Relaxed structures: P63/mmc CuS(0001) on Fm-3m Cu(110)

4 cells of CuS(0001) on 5 of Cu(110), with [11-20] along [001]; the film is strained by −3.0% and −4.9% in the plane and +1.9% along its normal. The learned potential PET-MAD placed the film on the substrate, for up to three pairs of terminations. DFT then relaxed up to 6 Å on each side of the interface, with the rest of the substrate held and the rest of the film rigid, and the same atoms of each slab alone.

The interface (74 Cu and 24 S atoms), relaxed in r2SCAN+rVV10:
98
Lattice="0 3.5694 0 -12.6197 0 0 0 0 40.32" pbc="T T F"
Cu -11.354 1.783 6.636
Cu -8.83 1.783 6.636
Cu -6.306 1.783 6.636
Cu -3.782 1.783 6.636
Cu -1.258 1.783 6.636
Cu -12.616 3.568 7.772
Cu -10.092 3.568 7.772
Cu -7.568 3.568 7.772
Cu -5.044 3.568 7.772
Cu -2.52 3.568 7.772
Cu -11.353 1.785 9.069
Cu -8.829 1.785 9.069
Cu -6.305 1.785 9.069
Cu -3.781 1.785 9.069
Cu -1.257 1.785 9.069
Cu -12.618 0 10.304
Cu -10.094 0 10.304
Cu -7.57 0 10.304
Cu -5.046 0 10.304
Cu -2.523 0 10.304
Cu -11.358 1.785 11.542
Cu -8.834 1.785 11.542
Cu -6.31 1.785 11.542
Cu -3.786 1.785 11.542
Cu -1.262 1.785 11.542
Cu -10.099 0.004 12.792
Cu -7.572 0.002 12.802
Cu -5.05 0 12.822
Cu -2.526 3.567 12.819
Cu -0.005 3.565 12.812
Cu -11.37 1.785 14.036
Cu -8.831 1.791 14.028
Cu -6.314 1.791 14.052
Cu -3.793 1.776 14.062
Cu -1.266 1.781 14.054
Cu -10.103 0.003 15.263
Cu -7.575 0.017 15.311
Cu -0.009 0.003 15.335
Cu -2.528 3.548 15.331
Cu -5.066 3.563 15.349
Cu -11.377 1.796 16.538
Cu -8.819 1.806 16.526
Cu -6.299 1.787 16.585
Cu -3.821 1.765 16.576
Cu -1.283 1.761 16.585
Cu -10.061 0.046 17.698
Cu -7.524 0.029 17.789
Cu -2.577 3.545 17.762
Cu -0.044 3.557 17.85
Cu -5.066 3.557 17.869
Cu -11.164 1.849 19.04
Cu -8.718 1.839 19.087
Cu -4.949 1.727 19.679
S -6.84 2.725 19.808
S -3.642 0.03 19.872
Cu -1.611 0.779 19.885
S -9.955 0.219 20.043
S -0.393 2.498 19.98
Cu -3.507 0.596 22.115
Cu -6.637 2.429 22.056
Cu -9.799 0.57 22.236
Cu -0.347 2.418 22.216
S -11.885 0.633 22.948
S -5.592 0.641 22.914
S -8.711 2.356 22.932
S -2.439 2.375 22.933
S -11.896 0.602 25.021
S -5.586 0.602 25.021
S -8.741 2.387 25.021
S -2.431 2.387 25.021
Cu -7.669 0.603 25.8
Cu -1.359 0.603 25.8
Cu -10.824 2.388 25.8
Cu -4.514 2.388 25.8
Cu -9.77 0.613 28.126
S -7.69 0.612 28.122
Cu -3.46 0.613 28.126
S -1.381 0.612 28.122
S -10.845 2.397 28.122
Cu -6.615 2.397 28.126
S -4.535 2.397 28.122
Cu -0.305 2.397 28.126
Cu -7.688 0.594 30.429
Cu -1.379 0.594 30.429
Cu -10.843 2.379 30.429
Cu -4.533 2.379 30.429
S -11.918 0.594 31.198
S -5.608 0.594 31.198
S -8.763 2.379 31.198
S -2.453 2.379 31.198
S -11.922 0.587 33.377
S -5.613 0.587 33.377
S -8.768 2.372 33.377
S -2.458 2.372 33.377
Cu -9.842 0.587 33.726
Cu -3.533 0.587 33.726
Cu -6.687 2.372 33.726
Cu -0.378 2.372 33.726

The strained slab of P63/mmc CuS(0001) alone (24 Cu and 24 S atoms), relaxed in r2SCAN+rVV10:
48
Lattice="0 3.5694 0 -12.6197 0 0 0 0 28" pbc="T T F"
Cu -7.741 0.62 6.936
Cu -1.437 0.602 6.939
Cu -4.588 2.388 6.922
Cu -10.899 2.386 6.951
S -9.822 0.602 7.229
S -3.519 0.603 7.232
S -6.667 2.404 7.23
S -0.362 2.387 7.226
Cu -9.82 0.606 9.485
Cu -3.511 0.606 9.488
Cu -6.667 2.388 9.486
Cu -0.357 2.39 9.483
S -11.903 0.604 10.289
S -5.593 0.604 10.29
S -8.748 2.39 10.29
S -2.439 2.389 10.29
S -11.903 0.611 12.374
S -5.593 0.611 12.374
S -8.748 2.396 12.374
S -2.438 2.396 12.374
Cu -7.676 0.612 13.153
Cu -1.366 0.612 13.153
Cu -10.831 2.397 13.153
Cu -4.521 2.397 13.153
Cu -9.777 0.621 15.478
S -7.697 0.621 15.474
Cu -3.467 0.621 15.478
S -1.388 0.621 15.474
S -10.852 2.406 15.474
Cu -6.622 2.406 15.478
S -4.543 2.406 15.474
Cu -0.312 2.406 15.478
Cu -7.695 0.603 17.781
Cu -1.386 0.603 17.781
Cu -10.85 2.388 17.781
Cu -4.54 2.388 17.781
S -11.925 0.603 18.55
S -5.615 0.603 18.55
S -8.77 2.388 18.55
S -2.46 2.388 18.55
S -11.93 0.596 20.73
S -5.62 0.596 20.73
S -8.775 2.38 20.73
S -2.465 2.38 20.73
Cu -9.849 0.596 21.078
Cu -3.54 0.596 21.078
Cu -6.694 2.381 21.078
Cu -0.385 2.381 21.078

The interface (74 Cu and 24 S atoms), relaxed in r2SCAN+rVV10:
98
Lattice="0 3.5694 0 -12.6197 0 0 0 0 40.96" pbc="T T F"
Cu -11.354 1.783 6.648
Cu -8.83 1.783 6.648
Cu -6.306 1.783 6.648
Cu -3.782 1.783 6.648
Cu -1.258 1.783 6.648
Cu -12.616 3.568 7.783
Cu -10.092 3.568 7.783
Cu -7.568 3.568 7.783
Cu -5.044 3.568 7.783
Cu -2.52 3.568 7.783
Cu -11.353 1.785 9.08
Cu -8.829 1.785 9.08
Cu -6.305 1.785 9.08
Cu -3.781 1.785 9.08
Cu -1.257 1.785 9.08
Cu -12.618 0 10.315
Cu -10.094 0 10.315
Cu -7.57 0 10.315
Cu -5.046 0 10.315
Cu -2.523 0 10.315
Cu -11.358 1.785 11.554
Cu -8.834 1.785 11.554
Cu -6.31 1.785 11.554
Cu -3.786 1.785 11.554
Cu -1.262 1.785 11.554
Cu -12.615 0 12.836
Cu -10.095 0 12.825
Cu -7.577 0 12.826
Cu -5.043 0 12.777
Cu -2.511 0 12.833
Cu -6.32 1.785 14.041
Cu -11.358 1.785 14.096
Cu -8.827 1.785 14.082
Cu -3.754 1.785 14.052
Cu -1.25 1.785 14.093
Cu -5.024 0.001 15.197
Cu -10.086 0.001 15.322
Cu -7.573 0.001 15.376
Cu -2.494 0.001 15.377
Cu 0.001 0.001 15.379
Cu -6.308 1.786 16.524
Cu -11.347 1.786 16.632
Cu -8.8 1.786 16.648
Cu -3.726 1.786 16.567
Cu -1.262 1.786 16.664
Cu -5.018 0.002 17.543
Cu -9.994 0.002 17.766
Cu -7.519 0.002 17.947
Cu -0.035 0.002 17.886
Cu -2.552 0.002 17.971
Cu -10.861 1.788 19.137
Cu -4.479 1.787 19.134
S -5.877 0.003 19.553
S -11.923 0.003 19.939
Cu -1.411 0.009 20.509
S -2.77 1.793 20.504
Cu -7.776 0.008 20.64
S -9.109 1.792 20.597
S -3.609 1.795 22.494
S -9.922 1.793 22.568
Cu -11.18 0.009 22.69
Cu -4.825 0.01 22.695
S -6.953 0.011 22.79
S -0.709 0.011 22.755
Cu -7.916 1.795 23.7
Cu -1.647 1.796 23.694
S -11.11 0.01 25.967
Cu -9.03 0.01 25.968
S -4.8 0.01 25.967
Cu -2.72 0.01 25.968
Cu -12.185 1.795 25.968
S -7.955 1.795 25.967
Cu -5.875 1.795 25.968
S -1.645 1.795 25.967
Cu -11.136 0.015 28.29
Cu -4.827 0.015 28.29
Cu -7.982 1.8 28.29
Cu -1.672 1.8 28.29
S -6.91 0.014 29.069
S -0.6 0.014 29.069
S -10.065 1.799 29.069
S -3.755 1.799 29.069
S -6.914 0.002 31.155
S -0.604 0.002 31.155
S -10.069 1.786 31.155
S -3.759 1.786 31.155
Cu -8.996 0.001 31.958
Cu -2.686 0.001 31.958
Cu -12.151 1.785 31.958
Cu -5.841 1.785 31.958
S -8.992 0.012 34.216
S -2.682 0.012 34.216
S -12.147 1.797 34.216
S -5.837 1.797 34.216
Cu -11.072 0.013 34.503
Cu -4.763 0.013 34.503
Cu -7.918 1.798 34.503
Cu -1.608 1.798 34.503

The strained slab of P63/mmc CuS(0001) alone (24 Cu and 24 S atoms), relaxed in r2SCAN+rVV10:
48
Lattice="0 3.5694 0 -12.6197 0 0 0 0 28.8" pbc="T T F"
S -12.486 0.016 6.73
S -6.176 0.016 6.729
Cu -11.377 1.8 7.326
Cu -5.069 1.8 7.326
Cu -7.853 0.018 8.136
Cu -1.544 0.018 8.136
S -9.364 1.802 8.298
S -3.055 1.802 8.298
S -6.885 0.02 10.258
S -0.575 0.021 10.258
S -9.88 1.803 10.343
S -3.57 1.803 10.343
Cu -11.101 0.018 10.86
Cu -4.791 0.018 10.861
Cu -7.768 1.805 11.209
Cu -1.458 1.805 11.209
S -10.959 0.026 13.465
Cu -8.879 0.026 13.466
S -4.649 0.026 13.465
Cu -2.569 0.026 13.466
Cu -12.033 1.811 13.466
S -7.804 1.811 13.465
Cu -5.724 1.811 13.466
S -1.494 1.811 13.465
Cu -10.985 0.031 15.788
Cu -4.675 0.031 15.788
Cu -7.83 1.816 15.788
Cu -1.52 1.816 15.788
S -6.758 0.03 16.567
S -0.448 0.03 16.567
S -9.913 1.815 16.567
S -3.603 1.815 16.567
S -6.762 0.018 18.653
S -0.452 0.018 18.653
S -9.917 1.803 18.653
S -3.607 1.803 18.653
Cu -8.845 0.017 19.457
Cu -2.535 0.017 19.457
Cu -12 1.802 19.457
Cu -5.69 1.802 19.457
S -8.841 0.028 21.715
S -2.531 0.028 21.715
S -11.996 1.813 21.715
S -5.686 1.813 21.715
Cu -10.921 0.029 22.001
Cu -4.611 0.029 22.001
Cu -7.766 1.814 22.001
Cu -1.456 1.814 22.001
